Relaxed structures from a DFT study of atomic N adsorbed on Ir(211) precovered with 11.0 F per nm²

They can include metastable forms and reference structures, such as a clean host or a free molecule. Learned potentials proposed many of the starting structures, and made any amorphous part.

A slab (F12Ir72), relaxed in rev-vdW-DF2 with the first 36 atoms held:
84
Lattice="10.5678 0 0 -2.1136 10.3543 0 0 0 25" pbc="T T F"
Ir 9.511 0.863 6
Ir 7.397 2.589 6
Ir 5.284 4.314 6
Ir 3.17 6.04 6
Ir 1.057 7.766 6
Ir -1.057 9.492 6
Ir 3.523 0 6.788
Ir 1.409 1.726 6.788
Ir -0.705 3.451 6.788
Ir 7.75 5.177 6.788
Ir 5.636 6.903 6.788
Ir 3.523 8.629 6.788
Ir 5.988 0.863 7.575
Ir 3.875 2.589 7.575
Ir 1.761 4.314 7.575
Ir -0.352 6.04 7.575
Ir 8.102 7.766 7.575
Ir 5.988 9.492 7.575
Ir 0 0 8.363
Ir 8.454 1.726 8.363
Ir 6.341 3.451 8.363
Ir 4.227 5.177 8.363
Ir 2.114 6.903 8.363
Ir 0 8.629 8.363
Ir 2.466 0.863 9.151
Ir 0.352 2.589 9.151
Ir 8.806 4.314 9.151
Ir 6.693 6.04 9.151
Ir 4.579 7.766 9.151
Ir 2.466 9.492 9.151
Ir 7.045 0 9.938
Ir 4.932 1.726 9.938
Ir 2.818 3.451 9.938
Ir 0.705 5.177 9.938
Ir -1.409 6.903 9.938
Ir 7.045 8.629 9.938
Ir 9.503 0.853 10.684
Ir 7.388 2.577 10.697
Ir 5.276 4.304 10.684
Ir 3.161 6.029 10.697
Ir 1.048 7.756 10.684
Ir -1.066 9.48 10.697
Ir 1.391 1.711 11.513
Ir 9.852 3.431 11.513
Ir 7.731 5.162 11.513
Ir 5.625 6.882 11.513
Ir 3.504 8.614 11.513
Ir 1.398 10.334 11.513
Ir 3.868 2.58 12.294
Ir -0.36 6.031 12.294
Ir 5.981 9.483 12.294
Ir 5.991 0.866 12.375
Ir 1.764 4.318 12.375
Ir 8.104 7.769 12.375
Ir 10.566 0.004 13.042
Ir 8.458 1.725 13.042
Ir 6.339 3.455 13.042
Ir 4.231 5.176 13.042
Ir 2.112 6.907 13.042
Ir 0.004 8.628 13.042
Ir 2.456 0.852 13.789
Ir 0.338 2.571 13.81
Ir 8.797 4.303 13.789
Ir 6.679 6.023 13.811
Ir 4.57 7.754 13.789
Ir 2.452 9.474 13.81
Ir 7.161 0.008 14.592
Ir 4.916 1.841 14.593
Ir 2.934 3.459 14.592
Ir 0.689 5.293 14.592
Ir -1.293 6.911 14.592
Ir 7.03 8.744 14.592
F 2.113 0.432 15.635
F 8.455 3.884 15.636
F 4.227 7.336 15.636
F 0.052 2.222 15.681
F 6.393 5.674 15.682
F 2.166 9.125 15.681
F 6.454 1.433 15.915
F 2.226 4.885 15.915
F 8.57 8.339 15.913
F 3.863 2.574 16.247
F -0.365 6.025 16.247
F 5.976 9.477 16.247

A slab (F12Ir72), relaxed in rev-vdW-DF2 with the first 36 atoms held:
84
Lattice="10.5678 0 0 -2.1136 10.3543 0 0 0 25" pbc="T T F"
Ir 9.511 0.863 6
Ir 7.397 2.589 6
Ir 5.284 4.314 6
Ir 3.17 6.04 6
Ir 1.057 7.766 6
Ir -1.057 9.492 6
Ir 3.523 0 6.788
Ir 1.409 1.726 6.788
Ir -0.705 3.451 6.788
Ir 7.75 5.177 6.788
Ir 5.636 6.903 6.788
Ir 3.523 8.629 6.788
Ir 5.988 0.863 7.575
Ir 3.875 2.589 7.575
Ir 1.761 4.314 7.575
Ir -0.352 6.04 7.575
Ir 8.102 7.766 7.575
Ir 5.988 9.492 7.575
Ir 0 0 8.363
Ir 8.454 1.726 8.363
Ir 6.341 3.451 8.363
Ir 4.227 5.177 8.363
Ir 2.114 6.903 8.363
Ir 0 8.629 8.363
Ir 2.466 0.863 9.151
Ir 0.352 2.589 9.151
Ir 8.806 4.314 9.151
Ir 6.693 6.04 9.151
Ir 4.579 7.766 9.151
Ir 2.466 9.492 9.151
Ir 7.045 0 9.938
Ir 4.932 1.726 9.938
Ir 2.818 3.451 9.938
Ir 0.705 5.177 9.938
Ir -1.409 6.903 9.938
Ir 7.045 8.629 9.938
Ir 9.496 0.85 10.693
Ir 7.381 2.58 10.684
Ir 5.263 4.301 10.726
Ir 3.16 6.015 10.712
Ir 1.051 7.753 10.689
Ir -1.065 9.475 10.681
Ir 1.407 1.696 11.469
Ir 9.835 3.442 11.478
Ir 7.733 5.154 11.511
Ir 5.624 6.899 11.518
Ir 3.512 8.609 11.515
Ir 1.391 10.332 11.513
Ir 5.963 0.855 12.304
Ir 1.775 4.324 12.303
Ir 8.108 7.757 12.287
Ir 3.87 2.589 12.377
Ir -0.349 6.022 12.352
Ir 5.999 9.511 12.371
Ir 0.002 0.011 13.044
Ir 8.455 1.734 13.05
Ir 2.108 6.909 13.05
Ir -0.003 8.614 13.025
Ir 6.351 3.438 13.058
Ir 4.279 5.241 13.076
Ir 0.331 2.562 13.729
Ir 2.41 0.832 13.799
Ir 8.804 4.262 13.804
Ir 6.735 6.042 13.793
Ir 4.593 7.812 13.813
Ir 2.43 9.463 13.795
Ir 7.031 0.157 14.581
Ir 4.981 1.719 14.593
Ir 2.655 3.333 14.628
Ir 0.748 5.129 14.58
Ir -1.381 6.996 14.579
Ir 7.198 8.636 14.586
F 3.947 4.93 15.117
F 1.977 0.355 15.632
F 8.581 3.838 15.685
F 6.45 5.646 15.652
F 4.354 7.524 15.697
F 2.115 9.088 15.655
F 0.165 6.621 15.911
F 6.441 10.027 15.911
F 3.854 2.504 16.137
F 6.087 0.937 16.237
F 8.138 7.773 16.233
F 1.482 4.171 16.251

A slab (F12Ir72), relaxed in rev-vdW-DF2 with the first 36 atoms held:
84
Lattice="10.5678 0 0 -2.1136 10.3543 0 0 0 25" pbc="T T F"
Ir 9.511 0.863 6
Ir 7.397 2.589 6
Ir 5.284 4.314 6
Ir 3.17 6.04 6
Ir 1.057 7.766 6
Ir -1.057 9.492 6
Ir 3.523 0 6.788
Ir 1.409 1.726 6.788
Ir -0.705 3.451 6.788
Ir 7.75 5.177 6.788
Ir 5.636 6.903 6.788
Ir 3.523 8.629 6.788
Ir 5.988 0.863 7.575
Ir 3.875 2.589 7.575
Ir 1.761 4.314 7.575
Ir -0.352 6.04 7.575
Ir 8.102 7.766 7.575
Ir 5.988 9.492 7.575
Ir 0 0 8.363
Ir 8.454 1.726 8.363
Ir 6.341 3.451 8.363
Ir 4.227 5.177 8.363
Ir 2.114 6.903 8.363
Ir 0 8.629 8.363
Ir 2.466 0.863 9.151
Ir 0.352 2.589 9.151
Ir 8.806 4.314 9.151
Ir 6.693 6.04 9.151
Ir 4.579 7.766 9.151
Ir 2.466 9.492 9.151
Ir 7.045 0 9.938
Ir 4.932 1.726 9.938
Ir 2.818 3.451 9.938
Ir 0.705 5.177 9.938
Ir -1.409 6.903 9.938
Ir 7.045 8.629 9.938
Ir 9.502 0.847 10.682
Ir 7.389 2.575 10.696
Ir 5.275 4.301 10.681
Ir 3.157 6.032 10.687
Ir 1.032 7.756 10.715
Ir -1.065 9.468 10.725
Ir 1.385 1.714 11.513
Ir 9.849 3.431 11.513
Ir 7.737 5.154 11.504
Ir 5.637 6.871 11.475
Ir 3.496 8.626 11.476
Ir 1.4 10.348 11.517
Ir 3.872 2.594 12.288
Ir -0.365 6.032 12.315
Ir 6.004 9.487 12.292
Ir 6.005 0.875 12.369
Ir 1.747 4.32 12.355
Ir 8.104 7.766 12.372
Ir 8.463 1.711 13.035
Ir 6.332 3.459 13.031
Ir 4.211 5.194 13.038
Ir 10.562 0.008 13.058
Ir 2.136 6.908 13.067
Ir 0.056 8.688 13.074
Ir 4.564 7.735 13.735
Ir 2.473 0.904 13.791
Ir 0.325 2.576 13.811
Ir 8.779 4.288 13.797
Ir 6.652 6.011 13.8
Ir 2.517 9.486 13.806
Ir 4.917 1.868 14.588
Ir 2.918 3.501 14.579
Ir 0.687 5.253 14.587
Ir 9.086 6.769 14.63
Ir 6.984 8.635 14.583
Ir 5.052 10.327 14.575
F -0.186 8.35 15.125
F 8.366 3.767 15.608
F 6.16 5.606 15.638
F 2.179 0.54 15.655
F 0.049 2.231 15.685
F 2.35 9.115 15.701
F 6.433 1.395 15.899
F 2.254 4.939 15.929
F 8.023 7.761 16.146
F 3.89 2.631 16.234
F -0.391 5.833 16.235
F 5.905 9.481 16.248

A slab (F12Ir72), relaxed in rev-vdW-DF2 with the first 36 atoms held:
84
Lattice="10.5678 0 0 -2.1136 10.3543 0 0 0 25" pbc="T T F"
Ir 9.511 0.863 6
Ir 7.397 2.589 6
Ir 5.284 4.314 6
Ir 3.17 6.04 6
Ir 1.057 7.766 6
Ir -1.057 9.492 6
Ir 3.523 0 6.788
Ir 1.409 1.726 6.788
Ir -0.705 3.451 6.788
Ir 7.75 5.177 6.788
Ir 5.636 6.903 6.788
Ir 3.523 8.629 6.788
Ir 5.988 0.863 7.575
Ir 3.875 2.589 7.575
Ir 1.761 4.314 7.575
Ir -0.352 6.04 7.575
Ir 8.102 7.766 7.575
Ir 5.988 9.492 7.575
Ir 0 0 8.363
Ir 8.454 1.726 8.363
Ir 6.341 3.451 8.363
Ir 4.227 5.177 8.363
Ir 2.114 6.903 8.363
Ir 0 8.629 8.363
Ir 2.466 0.863 9.151
Ir 0.352 2.589 9.151
Ir 8.806 4.314 9.151
Ir 6.693 6.04 9.151
Ir 4.579 7.766 9.151
Ir 2.466 9.492 9.151
Ir 7.045 0 9.938
Ir 4.932 1.726 9.938
Ir 2.818 3.451 9.938
Ir 0.705 5.177 9.938
Ir -1.409 6.903 9.938
Ir 7.045 8.629 9.938
Ir 9.504 0.843 10.692
Ir 7.387 2.572 10.679
Ir 5.264 4.302 10.69
Ir 3.147 6.032 10.716
Ir 1.037 7.74 10.741
Ir -1.063 9.466 10.71
Ir 7.735 5.155 11.437
Ir 1.394 1.701 11.514
Ir 9.859 3.417 11.473
Ir 5.609 6.893 11.483
Ir 3.518 8.62 11.512
Ir 1.397 10.351 11.511
Ir 5.997 0.871 12.283
Ir 1.738 4.304 12.322
Ir 8.118 7.759 12.309
Ir 3.87 2.603 12.351
Ir -0.334 6.054 12.355
Ir 6.004 9.485 12.359
Ir 8.452 1.726 13.034
Ir 8.446 10.341 13.045
Ir 6.339 3.465 13.055
Ir 4.233 5.172 13.064
Ir 2.183 6.957 13.076
Ir 0.045 8.703 13.077
Ir 8.754 4.272 13.731
Ir 6.687 5.982 13.732
Ir 2.455 0.898 13.811
Ir 0.3 2.56 13.794
Ir 4.627 7.74 13.806
Ir 2.517 9.548 13.789
Ir 7.058 0.13 14.579
Ir 5.051 1.772 14.577
Ir 2.792 3.535 14.585
Ir 0.564 5.014 14.617
Ir 8.998 6.718 14.609
Ir 7.13 8.566 14.588
F 1.847 6.611 15.108
F -0.271 8.304 15.104
F -0.148 2.071 15.618
F 2.231 9.181 15.65
F 2.199 0.592 15.692
F 4.423 7.359 15.693
F 4.366 3.203 15.927
F 6.481 10.063 15.892
F 6.03 0.915 16.231
F 1.744 4.099 16.234
F -0.59 5.775 16.218
F 7.769 7.682 16.284

A slab (F12Ir72N), relaxed in rev-vdW-DF2 with the first 36 atoms held:
85
Lattice="10.5678 0 0 -2.1136 10.3543 0 0 0 22.5" pbc="T T F"
Ir 9.511 0.863 6
Ir 7.397 2.589 6
Ir 5.284 4.314 6
Ir 3.17 6.04 6
Ir 1.057 7.766 6
Ir -1.057 9.492 6
Ir 3.523 0 6.788
Ir 1.409 1.726 6.788
Ir -0.705 3.451 6.788
Ir 7.75 5.177 6.788
Ir 5.636 6.903 6.788
Ir 3.523 8.629 6.788
Ir 5.988 0.863 7.575
Ir 3.875 2.589 7.575
Ir 1.761 4.314 7.575
Ir -0.352 6.04 7.575
Ir 8.102 7.766 7.575
Ir 5.988 9.492 7.575
Ir 0 0 8.363
Ir 8.454 1.726 8.363
Ir 6.341 3.451 8.363
Ir 4.227 5.177 8.363
Ir 2.114 6.903 8.363
Ir 0 8.629 8.363
Ir 2.466 0.863 9.151
Ir 0.352 2.589 9.151
Ir 8.806 4.314 9.151
Ir 6.693 6.04 9.151
Ir 4.579 7.766 9.151
Ir 2.466 9.492 9.151
Ir 7.045 0 9.938
Ir 4.932 1.726 9.938
Ir 2.818 3.451 9.938
Ir 0.705 5.177 9.938
Ir -1.409 6.903 9.938
Ir 7.045 8.629 9.938
Ir 9.483 0.854 10.717
Ir 7.376 2.57 10.733
Ir 5.284 4.293 10.71
Ir 3.17 6.028 10.68
Ir 1.044 7.748 10.696
Ir -1.07 9.483 10.677
Ir 1.389 1.712 11.482
Ir 9.839 3.451 11.508
Ir 7.747 5.178 11.514
Ir 5.616 6.897 11.506
Ir 3.506 8.601 11.501
Ir 1.407 10.332 11.486
Ir 5.989 0.84 12.319
Ir 3.906 2.592 12.302
Ir 1.752 4.312 12.273
Ir 8.08 7.77 12.3
Ir -0.334 6.067 12.377
Ir 5.973 9.49 12.363
Ir 4.233 5.155 13.047
Ir 2.124 6.886 13.021
Ir -0.019 8.643 13.042
Ir 8.497 1.781 13.061
Ir 6.387 3.521 13.072
Ir -2.113 10.35 13.054
Ir 2.383 0.775 13.788
Ir 0.351 2.576 13.785
Ir 8.863 4.383 13.812
Ir 6.674 6.067 13.796
Ir 4.532 7.744 13.806
Ir 2.429 9.437 13.794
Ir 2.815 3.462 14.547
Ir 0.893 5.184 14.59
Ir -1.425 7.078 14.59
Ir 7.097 8.666 14.578
Ir 4.803 10.237 14.64
Ir 4.827 1.638 14.659
F 8.205 1.473 15.108
F 6.146 3.15 15.148
N 3.046 1.706 15.373
F 4.147 7.232 15.626
F 1.924 8.956 15.606
F 0.111 2.182 15.661
F 8.643 4.111 15.7
F 6.413 5.75 15.674
F 0.01 6.481 15.946
F 5.821 0.665 16.249
F 1.913 4.455 16.229
F 8.308 7.99 16.224
F 5.991 9.375 16.168

A slab (F12Ir72N), relaxed in rev-vdW-DF2 with the first 36 atoms held:
85
Lattice="10.5678 0 0 -2.1136 10.3543 0 0 0 22.5" pbc="T T F"
Ir 9.511 0.863 6
Ir 7.397 2.589 6
Ir 5.284 4.314 6
Ir 3.17 6.04 6
Ir 1.057 7.766 6
Ir -1.057 9.492 6
Ir 3.523 0 6.788
Ir 1.409 1.726 6.788
Ir -0.705 3.451 6.788
Ir 7.75 5.177 6.788
Ir 5.636 6.903 6.788
Ir 3.523 8.629 6.788
Ir 5.988 0.863 7.575
Ir 3.875 2.589 7.575
Ir 1.761 4.314 7.575
Ir -0.352 6.04 7.575
Ir 8.102 7.766 7.575
Ir 5.988 9.492 7.575
Ir 0 0 8.363
Ir 8.454 1.726 8.363
Ir 6.341 3.451 8.363
Ir 4.227 5.177 8.363
Ir 2.114 6.903 8.363
Ir 0 8.629 8.363
Ir 2.466 0.863 9.151
Ir 0.352 2.589 9.151
Ir 8.806 4.314 9.151
Ir 6.693 6.04 9.151
Ir 4.579 7.766 9.151
Ir 2.466 9.492 9.151
Ir 7.045 0 9.938
Ir 4.932 1.726 9.938
Ir 2.818 3.451 9.938
Ir 0.705 5.177 9.938
Ir -1.409 6.903 9.938
Ir 7.045 8.629 9.938
Ir 9.513 0.855 10.693
Ir 7.393 2.579 10.685
Ir 5.272 4.302 10.686
Ir 3.159 6.028 10.694
Ir 1.045 7.754 10.691
Ir -1.075 9.481 10.717
Ir 1.397 1.718 11.51
Ir 9.849 3.434 11.506
Ir 7.73 5.154 11.508
Ir 5.639 6.884 11.465
Ir 3.503 8.628 11.476
Ir 1.393 10.329 11.508
Ir 5.987 0.85 12.349
Ir 3.876 2.596 12.293
Ir -0.361 6.031 12.313
Ir 6.022 9.519 12.277
Ir 1.747 4.305 12.374
Ir 8.105 7.763 12.365
Ir 8.442 1.73 13.039
Ir 6.332 3.448 13.025
Ir 0.052 0.053 13.061
Ir 4.235 5.152 13.134
Ir 2.075 6.909 13.139
Ir 0.017 8.616 13.056
Ir 2.499 0.852 13.79
Ir 0.338 2.603 13.807
Ir 8.763 4.274 13.795
Ir 6.693 6.012 13.806
Ir 4.578 7.767 13.798
Ir 2.456 9.489 13.814
N 3.455 6.397 14.508
Ir 4.954 1.831 14.576
Ir 2.888 3.379 14.606
Ir 0.625 5.228 14.6
Ir -1.36 6.901 14.59
Ir 6.891 8.509 14.618
Ir 4.978 10.295 14.567
F 8.184 10.084 15.105
F 2.199 0.441 15.646
F 6.235 5.537 15.631
F 0.049 2.267 15.677
F 8.434 3.89 15.653
F 2.217 9.043 15.684
F 6.542 1.466 15.867
F 1.924 4.502 16.054
F 8.081 7.687 16.141
F 3.928 2.546 16.241
F -0.254 6.175 16.228
F 5.717 9.365 16.25

A slab (F12Ir72N), relaxed in rev-vdW-DF2 with the first 36 atoms held:
85
Lattice="10.5678 0 0 -2.1136 10.3543 0 0 0 22.5" pbc="T T F"
Ir 9.511 0.863 6
Ir 7.397 2.589 6
Ir 5.284 4.314 6
Ir 3.17 6.04 6
Ir 1.057 7.766 6
Ir -1.057 9.492 6
Ir 3.523 0 6.788
Ir 1.409 1.726 6.788
Ir -0.705 3.451 6.788
Ir 7.75 5.177 6.788
Ir 5.636 6.903 6.788
Ir 3.523 8.629 6.788
Ir 5.988 0.863 7.575
Ir 3.875 2.589 7.575
Ir 1.761 4.314 7.575
Ir -0.352 6.04 7.575
Ir 8.102 7.766 7.575
Ir 5.988 9.492 7.575
Ir 0 0 8.363
Ir 8.454 1.726 8.363
Ir 6.341 3.451 8.363
Ir 4.227 5.177 8.363
Ir 2.114 6.903 8.363
Ir 0 8.629 8.363
Ir 2.466 0.863 9.151
Ir 0.352 2.589 9.151
Ir 8.806 4.314 9.151
Ir 6.693 6.04 9.151
Ir 4.579 7.766 9.151
Ir 2.466 9.492 9.151
Ir 7.045 0 9.938
Ir 4.932 1.726 9.938
Ir 2.818 3.451 9.938
Ir 0.705 5.177 9.938
Ir -1.409 6.903 9.938
Ir 7.045 8.629 9.938
Ir 9.498 0.837 10.711
Ir 7.388 2.579 10.683
Ir 5.279 4.309 10.677
Ir 3.163 6.029 10.683
Ir 1.035 7.748 10.711
Ir -1.076 9.468 10.739
Ir 1.389 1.732 11.486
Ir 9.823 3.435 11.509
Ir 7.74 5.168 11.503
Ir 5.63 6.891 11.503
Ir 3.515 8.586 11.509
Ir 1.42 10.336 11.486
Ir 6.011 0.834 12.294
Ir 3.904 2.625 12.28
Ir 1.729 4.33 12.294
Ir -0.376 6.04 12.361
Ir 8.097 7.759 12.364
Ir 5.993 9.468 12.361
Ir 8.441 1.709 13.034
Ir 6.337 3.44 13.025
Ir 4.217 5.171 13.025
Ir 2.1 6.886 13.034
Ir 0.057 0.07 13.081
Ir 0.057 8.698 13.081
Ir 2.481 0.881 13.787
Ir 0.326 2.614 13.796
Ir 8.772 4.287 13.806
Ir 6.652 5.988 13.809
Ir 4.56 7.725 13.806
Ir 2.498 9.469 13.797
Ir 7.079 0.068 14.602
Ir 5.032 1.793 14.57
Ir 2.863 3.563 14.57
Ir 0.764 5.224 14.602
Ir 9.044 6.778 14.64
Ir 6.946 8.491 14.64
F -0.238 8.374 15.14
F 8.252 10.069 15.14
N 3.264 1.841 15.318
F 8.404 3.766 15.625
F 6.198 5.428 15.602
F 4.127 7.254 15.624
F 0.128 2.289 15.688
F 2.225 9.205 15.689
F 6.314 1.28 16.148
F 2.106 4.719 16.147
F -0.362 5.876 16.19
F 7.926 7.55 16.244
F 5.829 9.449 16.189

A slab (F12Ir72N), relaxed in rev-vdW-DF2 with the first 36 atoms held:
85
Lattice="10.5678 0 0 -2.1136 10.3543 0 0 0 22.5" pbc="T T F"
Ir 9.511 0.863 6
Ir 7.397 2.589 6
Ir 5.284 4.314 6
Ir 3.17 6.04 6
Ir 1.057 7.766 6
Ir -1.057 9.492 6
Ir 3.523 0 6.788
Ir 1.409 1.726 6.788
Ir -0.705 3.451 6.788
Ir 7.75 5.177 6.788
Ir 5.636 6.903 6.788
Ir 3.523 8.629 6.788
Ir 5.988 0.863 7.575
Ir 3.875 2.589 7.575
Ir 1.761 4.314 7.575
Ir -0.352 6.04 7.575
Ir 8.102 7.766 7.575
Ir 5.988 9.492 7.575
Ir 0 0 8.363
Ir 8.454 1.726 8.363
Ir 6.341 3.451 8.363
Ir 4.227 5.177 8.363
Ir 2.114 6.903 8.363
Ir 0 8.629 8.363
Ir 2.466 0.863 9.151
Ir 0.352 2.589 9.151
Ir 8.806 4.314 9.151
Ir 6.693 6.04 9.151
Ir 4.579 7.766 9.151
Ir 2.466 9.492 9.151
Ir 7.045 0 9.938
Ir 4.932 1.726 9.938
Ir 2.818 3.451 9.938
Ir 0.705 5.177 9.938
Ir -1.409 6.903 9.938
Ir 7.045 8.629 9.938
Ir 9.497 0.852 10.691
Ir 7.377 2.58 10.713
Ir 5.273 4.29 10.722
Ir 3.165 6.029 10.678
Ir 1.05 7.752 10.692
Ir -1.064 9.483 10.678
Ir 1.394 1.701 11.517
Ir 9.855 3.43 11.511
Ir 7.742 5.169 11.514
Ir 5.613 6.886 11.52
Ir 3.51 8.606 11.515
Ir 1.394 10.34 11.504
Ir 5.976 0.851 12.306
Ir 1.775 4.284 12.289
Ir -0.342 6.044 12.327
Ir 8.089 7.787 12.271
Ir 3.879 2.585 12.391
Ir 5.972 9.493 12.374
Ir 8.46 1.722 13.044
Ir 4.203 5.178 13.047
Ir 2.123 6.879 13.022
Ir -0.008 8.634 13.021
Ir 8.439 10.345 13.019
Ir 6.387 3.518 13.065
Ir 2.443 0.825 13.805
Ir 0.341 2.577 13.802
Ir 8.825 4.304 13.799
Ir 6.721 6.091 13.797
Ir 4.559 7.748 13.816
Ir 2.442 9.458 13.797
Ir 7.008 0.098 14.591
Ir 4.887 1.567 14.636
Ir 2.774 3.539 14.599
Ir -1.331 6.995 14.648
Ir 7.19 8.643 14.585
Ir 0.785 5.279 14.651
F 6.122 3.192 15.116
F 2.03 0.352 15.626
F 2.033 8.918 15.603
F 0.031 2.173 15.656
F 8.569 3.965 15.67
F 6.393 5.733 15.655
F 4.273 7.401 15.684
N -0.051 6.421 15.831
F 6.455 10.083 15.895
F 3.794 2.559 16.113
F 1.948 4.492 16.237
F 5.958 0.65 16.264
F 8.117 7.89 16.253

A slab (F12Ir72N), relaxed in rev-vdW-DF2 with the first 36 atoms held:
85
Lattice="10.5678 0 0 -2.1136 10.3543 0 0 0 22.5" pbc="T T F"
Ir 9.511 0.863 6
Ir 7.397 2.589 6
Ir 5.284 4.314 6
Ir 3.17 6.04 6
Ir 1.057 7.766 6
Ir -1.057 9.492 6
Ir 3.523 0 6.788
Ir 1.409 1.726 6.788
Ir -0.705 3.451 6.788
Ir 7.75 5.177 6.788
Ir 5.636 6.903 6.788
Ir 3.523 8.629 6.788
Ir 5.988 0.863 7.575
Ir 3.875 2.589 7.575
Ir 1.761 4.314 7.575
Ir -0.352 6.04 7.575
Ir 8.102 7.766 7.575
Ir 5.988 9.492 7.575
Ir 0 0 8.363
Ir 8.454 1.726 8.363
Ir 6.341 3.451 8.363
Ir 4.227 5.177 8.363
Ir 2.114 6.903 8.363
Ir 0 8.629 8.363
Ir 2.466 0.863 9.151
Ir 0.352 2.589 9.151
Ir 8.806 4.314 9.151
Ir 6.693 6.04 9.151
Ir 4.579 7.766 9.151
Ir 2.466 9.492 9.151
Ir 7.045 0 9.938
Ir 4.932 1.726 9.938
Ir 2.818 3.451 9.938
Ir 0.705 5.177 9.938
Ir -1.409 6.903 9.938
Ir 7.045 8.629 9.938
Ir 9.486 0.847 10.732
Ir 7.38 2.57 10.735
Ir 5.283 4.293 10.704
Ir 3.161 6.029 10.678
Ir 1.039 7.749 10.692
Ir -1.084 9.478 10.703
Ir 1.389 1.72 11.479
Ir 9.841 3.454 11.505
Ir 7.758 5.171 11.487
Ir 5.609 6.902 11.461
Ir 3.492 8.599 11.502
Ir 1.409 10.331 11.488
Ir 5.984 0.835 12.322
Ir 3.913 2.602 12.299
Ir 1.75 4.325 12.261
Ir 8.096 7.788 12.305
Ir 5.949 9.501 12.321
Ir -0.353 6.069 12.373
Ir 4.244 5.157 13.047
Ir 2.103 6.886 13
Ir 0.038 0.051 13.071
Ir 8.491 1.795 13.066
Ir 6.377 3.525 13.07
Ir -0.018 8.637 13.059
Ir 6.662 6.08 13.747
Ir 2.428 0.798 13.788
Ir 0.36 2.632 13.78
Ir 8.824 4.387 13.812
Ir 4.538 7.719 13.802
Ir 2.434 9.433 13.803
Ir 2.825 3.48 14.548
Ir 0.903 5.196 14.581
Ir 9.052 7.026 14.625
Ir 6.927 8.514 14.557
Ir 4.851 1.661 14.66
Ir 4.802 10.185 14.654
F 8.208 1.425 15.1
F 6.128 3.216 15.181
F 8.261 10.022 15.157
N 3.069 1.73 15.379
F 4.144 7.094 15.605
F 1.947 8.968 15.622
F 0.108 2.282 15.658
F 8.579 4.101 15.701
F 0.168 6.652 15.812
F 5.829 0.692 16.239
F 1.91 4.466 16.231
F 5.874 9.211 16.209
F 8.318 7.223 16.41

A slab (F12Ir72), relaxed in rev-vdW-DF2 with the first 36 atoms held:
84
Lattice="10.5678 0 0 -2.1136 10.3543 0 0 0 22.5" pbc="T T F"
Ir 9.511 0.863 6
Ir 7.397 2.589 6
Ir 5.284 4.314 6
Ir 3.17 6.04 6
Ir 1.057 7.766 6
Ir -1.057 9.492 6
Ir 3.523 0 6.788
Ir 1.409 1.726 6.788
Ir -0.705 3.451 6.788
Ir 7.75 5.177 6.788
Ir 5.636 6.903 6.788
Ir 3.523 8.629 6.788
Ir 5.988 0.863 7.575
Ir 3.875 2.589 7.575
Ir 1.761 4.314 7.575
Ir -0.352 6.04 7.575
Ir 8.102 7.766 7.575
Ir 5.988 9.492 7.575
Ir 0 0 8.363
Ir 8.454 1.726 8.363
Ir 6.341 3.451 8.363
Ir 4.227 5.177 8.363
Ir 2.114 6.903 8.363
Ir 0 8.629 8.363
Ir 2.466 0.863 9.151
Ir 0.352 2.589 9.151
Ir 8.806 4.314 9.151
Ir 6.693 6.04 9.151
Ir 4.579 7.766 9.151
Ir 2.466 9.492 9.151
Ir 7.045 0 9.938
Ir 4.932 1.726 9.938
Ir 2.818 3.451 9.938
Ir 0.705 5.177 9.938
Ir -1.409 6.903 9.938
Ir 7.045 8.629 9.938
Ir 9.498 0.854 10.694
Ir 7.376 2.577 10.717
Ir 5.276 4.291 10.723
Ir 3.162 6.03 10.686
Ir 1.052 7.755 10.685
Ir -1.063 9.479 10.686
Ir 1.395 1.695 11.515
Ir 9.855 3.428 11.507
Ir 7.74 5.167 11.508
Ir 5.608 6.886 11.515
Ir 3.508 8.603 11.517
Ir 1.391 10.337 11.505
Ir 5.978 0.851 12.321
Ir 1.769 4.281 12.3
Ir -0.343 6.039 12.296
Ir 8.089 7.781 12.282
Ir 3.878 2.583 12.377
Ir 5.971 9.491 12.377
Ir 2.113 6.881 13.038
Ir 0 8.624 13.037
Ir 8.438 10.348 13.032
Ir 8.454 1.723 13.053
Ir 6.396 3.513 13.072
Ir 4.21 5.178 13.059
Ir 2.442 0.83 13.807
Ir 0.339 2.563 13.803
Ir 8.858 4.346 13.791
Ir 6.708 6.085 13.795
Ir 4.558 7.743 13.816
Ir 2.434 9.454 13.8
Ir -1.295 6.933 14.545
Ir 7.011 0.087 14.602
Ir 4.878 1.589 14.632
Ir 2.794 3.522 14.594
Ir 0.718 5.298 14.554
Ir 7.176 8.646 14.587
F 6.143 3.195 15.129
F 2.029 0.363 15.63
F 2.039 8.93 15.614
F 0.048 2.211 15.671
F 8.627 4.051 15.683
F 6.439 5.776 15.673
F 4.283 7.399 15.687
F 6.392 9.98 15.981
F 1.85 4.677 16.147
F 3.765 2.575 16.153
F 8.388 7.866 16.164
F 5.95 0.668 16.259
